Relaxed surfaces of FeSeS (Pbca)

Miller indices refer to the conventional cell with roughly a = 11.1 Å, b = 5.6 Å, c = 5.7 Å. A slab's termination, or an adsorbate's site, needn't be the most stable one. Unless it was free, the lattice is the bulk crystal's, which may come from another functional.

A (100) slab (8 Fe, 8 S and 8 Se atoms), relaxed in r2SCAN+rVV10:
24
Lattice="5.5696 0 0 0 5.6351 0 0 0 23.8347" pbc="T T F"
S 0.744 0.203 7.204
S 2.041 3.02 7.204
Fe 2.662 1.049 7.793
Fe 0.122 3.866 7.793
Se 4.849 1.721 8.238
Se 3.506 4.538 8.238
Se 2.076 1.098 9.94
Se 0.708 3.916 9.94
Fe 5.521 1.854 10.612
Fe 2.833 4.672 10.612
S 3.468 2.527 11.172
S 4.886 5.344 11.172
S 0.683 2.527 12.663
S 2.101 5.344 12.663
Fe 2.736 1.854 13.223
Fe 0.049 4.672 13.223
Se 4.861 1.098 13.895
Se 3.493 3.916 13.895
Se 2.064 1.721 15.597
Se 0.721 4.538 15.597
Fe 5.447 1.049 16.041
Fe 2.907 3.866 16.041
S 3.528 0.203 16.631
S 4.826 3.02 16.631

A (100) slab (8 Fe, 8 S and 8 Se atoms), relaxed in r2SCAN+rVV10:
24
Lattice="5.5696 0 0 0 5.6351 0 0 0 23.7551" pbc="T T F"
Se 2.121 1.721 7.015
Se 0.664 4.539 7.015
Fe 0 0.954 7.876
Fe 2.785 3.772 7.876
S 3.455 0.307 8.316
S 4.9 3.125 8.316
S 0.683 0.292 9.815
S 2.102 3.109 9.815
Fe 2.729 0.987 10.381
Fe 0.056 3.804 10.381
Se 4.866 1.703 11.102
Se 3.488 4.521 11.102
Se 2.081 1.114 12.653
Se 0.703 3.932 12.653
Fe 5.514 1.831 13.374
Fe 2.841 4.648 13.374
S 3.467 2.526 13.94
S 4.887 5.343 13.94
S 0.67 2.51 15.439
S 2.115 5.328 15.439
Fe 2.785 1.863 15.879
Fe 0 4.681 15.879
Se 4.906 1.096 16.74
Se 3.449 3.914 16.74

A (011) slab (24 Fe, 24 S and 24 Se atoms), relaxed in r2SCAN+rVV10:
72
Lattice="7.923 0 0 0 11.1728 0 0 0 25.497" pbc="T T F"
Se 3.633 5.911 7.015
Se 0.332 9.949 6.952
S 2.248 8.896 7.201
S 6.899 2.272 7.547
Se 0.82 4.968 7.48
S 5.355 9.152 8.057
Fe 2.016 6.968 8.311
Se 3.757 0.78 8.386
S 1.926 2.152 8.491
Fe 2.806 4.2 8.522
Fe 4.517 7.263 8.544
Fe 6.799 4.126 8.676
Fe 3.363 9.597 9.067
Fe 7.274 9.67 9.093
Se 6.316 6.245 9.182
S 0.249 7.718 9.202
Se 6.752 0.862 9.329
S 4.777 3.537 9.499
Se 1.363 10.426 9.998
S 3.316 7.684 10.173
Fe 0.859 1.524 10.426
Fe 4.727 1.5 10.471
S 7.79 3.559 10.499
Se 1.856 4.833 10.499
Fe 1.411 7.086 11.024
Se 4.357 10.438 11.025
Fe 5.28 7.114 11.111
S 6.295 9.172 11.059
S 2.813 2.071 11.482
Se 4.781 4.809 11.502
S 1.38 9.167 12.013
Se 7.325 6.386 12.066
Se 7.775 0.799 12.416
S 5.815 2.077 12.412
Fe 6.812 4.128 12.422
Fe 2.787 4.114 12.498
Fe 7.372 9.7 12.999
Se 2.384 6.385 13.081
S 4.343 7.663 13.085
Fe 3.346 9.714 13.075
Se 2.833 0.8 13.431
S 0.855 3.581 13.484
S 7.345 7.657 14.015
Se 5.377 10.395 13.995
Fe 4.878 1.527 14.386
S 3.863 3.585 14.438
Fe 0.824 1.5 14.473
Se 5.801 4.852 14.472
Fe 5.431 7.086 15.026
S 2.368 9.145 14.998
Se 0.38 10.42 14.998
Fe 1.377 7.11 15.071
S 6.843 2.097 15.324
Se 0.873 4.84 15.499
S 5.382 9.124 15.998
Se 3.407 6.449 16.168
Se 3.842 0.659 16.315
S 1.987 2.132 16.295
Fe 6.795 4.011 16.43
Fe 2.885 4.083 16.404
Fe 3.359 9.712 16.821
Fe 5.641 1.676 16.953
S 0.309 7.738 17.006
Fe 7.353 9.786 16.975
Se 6.402 6.367 17.111
Fe 0.22 1.381 17.186
S 4.804 3.566 17.44
S 3.259 7.858 17.95
Se 1.415 10.554 18.017
S 7.91 3.309 18.296
Se 6.526 0.324 18.482
Se 1.903 4.362 18.545

A (001) slab (16 Fe, 16 S and 16 Se atoms), relaxed in r2SCAN+rVV10:
48
Lattice="5.5696 0 0 0 11.1728 0 0 0 24.7917" pbc="T T F"
S 0.688 7.745 7.187
S 3.473 9.014 7.187
Se 4.817 0.793 7.786
Se 2.033 4.793 7.786
Fe 2.65 7.08 7.891
Fe 5.435 9.68 7.891
Se 4.831 6.337 8.379
Se 2.046 10.422 8.379
Fe 2.793 1.466 8.698
Fe 0.008 4.12 8.698
S 0.688 2.052 9.226
S 3.473 3.534 9.226
S 2.111 7.634 9.898
S 4.896 9.125 9.898
Fe 0.046 7.055 10.559
Fe 2.83 9.704 10.559
Se 3.506 0.765 10.694
Se 0.722 4.821 10.694
Se 3.491 6.362 11.29
Se 0.707 10.398 11.29
Fe 0.046 1.487 11.41
Fe 2.83 4.1 11.41
S 2.111 2.053 12.091
S 4.896 3.534 12.091
S 0.674 7.639 12.701
S 3.459 9.12 12.701
Fe 2.739 7.073 13.382
Fe 5.524 9.686 13.382
Se 4.863 0.775 13.502
Se 2.078 4.811 13.502
Se 4.848 6.351 14.098
Se 2.063 10.408 14.098
Fe 2.739 1.469 14.233
Fe 5.524 4.118 14.233
S 0.674 2.048 14.894
S 3.459 3.539 14.894
S 2.097 7.638 15.565
S 4.882 9.121 15.565
Fe 5.561 7.053 16.094
Fe 2.777 9.706 16.094
Se 3.523 0.751 16.412
Se 0.738 4.836 16.412
Fe 0.134 1.493 16.901
Fe 2.919 4.093 16.901
Se 3.537 6.379 17.006
Se 0.752 10.38 17.006
S 2.097 2.158 17.605
S 4.882 3.428 17.605

A (410) slab (40 Fe, 40 S and 40 Se atoms), relaxed in r2SCAN+rVV10:
120
Lattice="5.6351 0 0 0 24.923 0 0 0 26.4122" pbc="T T F"
Se 4.382 3.968 7.804
Se 3.885 7.204 7.847
S 2.467 10.161 7.811
Se 4.071 16.43 7.804
Se 4.568 19.665 7.847
S 0.351 22.622 7.811
S 5.586 0.998 8.006
S 2.867 13.46 8.006
S 0.08 12.36 8.161
S 2.737 24.821 8.161
Fe 3.607 1.923 8.302
Fe 4.846 14.385 8.302
Se 1.382 2.797 8.389
Fe 1.838 8.179 8.389
Se 1.436 15.259 8.389
Fe 0.98 20.641 8.389
Se 1.119 5.956 8.516
Fe 4.366 10.766 8.501
Se 1.698 18.417 8.516
Fe 4.087 23.227 8.501
S 5.353 8.92 8.568
S 3.099 21.381 8.568
Fe 2.013 11.845 9.262
Fe 0.805 24.307 9.262
Fe 4.607 5.56 9.473
Fe 3.846 18.022 9.473
S 2.432 5.312 10.296
S 0.386 17.773 10.296
S 2.495 8.427 10.42
S 0.322 20.889 10.42
Se 3.762 2.225 10.483
Se 3.915 11.458 10.498
Se 4.69 14.687 10.483
Se 4.537 23.92 10.498
Fe 4.63 9.259 10.642
Fe 3.822 21.721 10.642
Fe 1.701 3.207 10.751
Fe 1.117 15.668 10.751
Se 1.132 10.276 10.938
Se 1.685 22.738 10.938
S 5.229 4.028 10.969
S 5.302 7.147 11.045
S 3.223 16.49 10.969
S 3.151 19.609 11.045
Se 0.999 1.001 11.076
Se 1.818 13.463 11.076
Fe 1.806 6.868 11.847
Fe 1.012 19.33 11.847
Fe 4.545 0.648 12.089
Fe 3.908 13.11 12.089
S 2.406 0.331 12.848
Se 3.903 6.519 12.808
S 0.412 12.792 12.848
Se 4.55 18.981 12.808
S 2.423 3.482 12.882
S 0.395 15.944 12.882
Se 4.583 9.701 12.996
Se 3.87 22.163 12.996
Fe 4.582 4.294 13.136
Fe 3.871 16.756 13.136
Fe 1.053 10.702 13.277
Fe 1.764 23.163 13.277
Se 1.052 5.295 13.416
Se 1.765 17.756 13.416
S 3.212 11.514 13.53
S 5.24 23.975 13.53
S 5.224 2.204 13.564
Se 1.732 8.477 13.605
S 3.229 14.665 13.564
Se 1.085 20.938 13.605
Fe 1.727 1.886 14.323
Fe 1.09 14.348 14.323
Fe 3.829 8.127 14.565
Fe 4.623 20.589 14.565
Se 3.817 1.533 15.336
Se 4.636 13.995 15.336
S 0.333 7.849 15.368
S 0.406 10.968 15.443
S 2.484 20.31 15.368
S 2.412 23.429 15.443
Se 4.503 4.72 15.475
Se 3.95 17.181 15.475
Fe 3.934 11.789 15.661
Fe 4.518 24.251 15.661
Fe 1.005 5.737 15.77
Fe 1.813 18.198 15.77
Se 0.945 0.309 15.929
Se 1.72 3.538 15.914
Se 1.873 12.77 15.929
Se 1.098 15.999 15.914
S 3.14 6.569 15.992
S 5.313 19.03 15.992
S 3.203 9.684 16.116
S 5.249 22.145 16.116
Fe 1.028 9.436 16.939
Fe 1.789 21.897 16.939
Fe 3.622 3.151 17.15
Fe 4.83 15.612 17.15
S 0.282 6.076 17.844
S 2.536 18.538 17.844
Fe 1.269 4.23 17.911
Se 4.516 9.04 17.896
Fe 1.548 16.692 17.911
Se 3.937 21.502 17.896
Fe 3.797 6.816 18.023
Se 4.253 12.199 18.023
Fe 4.655 19.278 18.023
Se 4.199 24.66 18.023
Fe 0.789 0.611 18.11
Fe 2.028 13.072 18.11
S 5.555 2.636 18.251
S 2.898 15.098 18.251
S 2.768 1.536 18.406
S 0.049 13.998 18.406
S 3.168 4.835 18.601
Se 1.75 7.792 18.565
Se 1.253 11.028 18.608
S 5.284 17.297 18.601
Se 1.067 20.254 18.565
Se 1.564 23.489 18.608
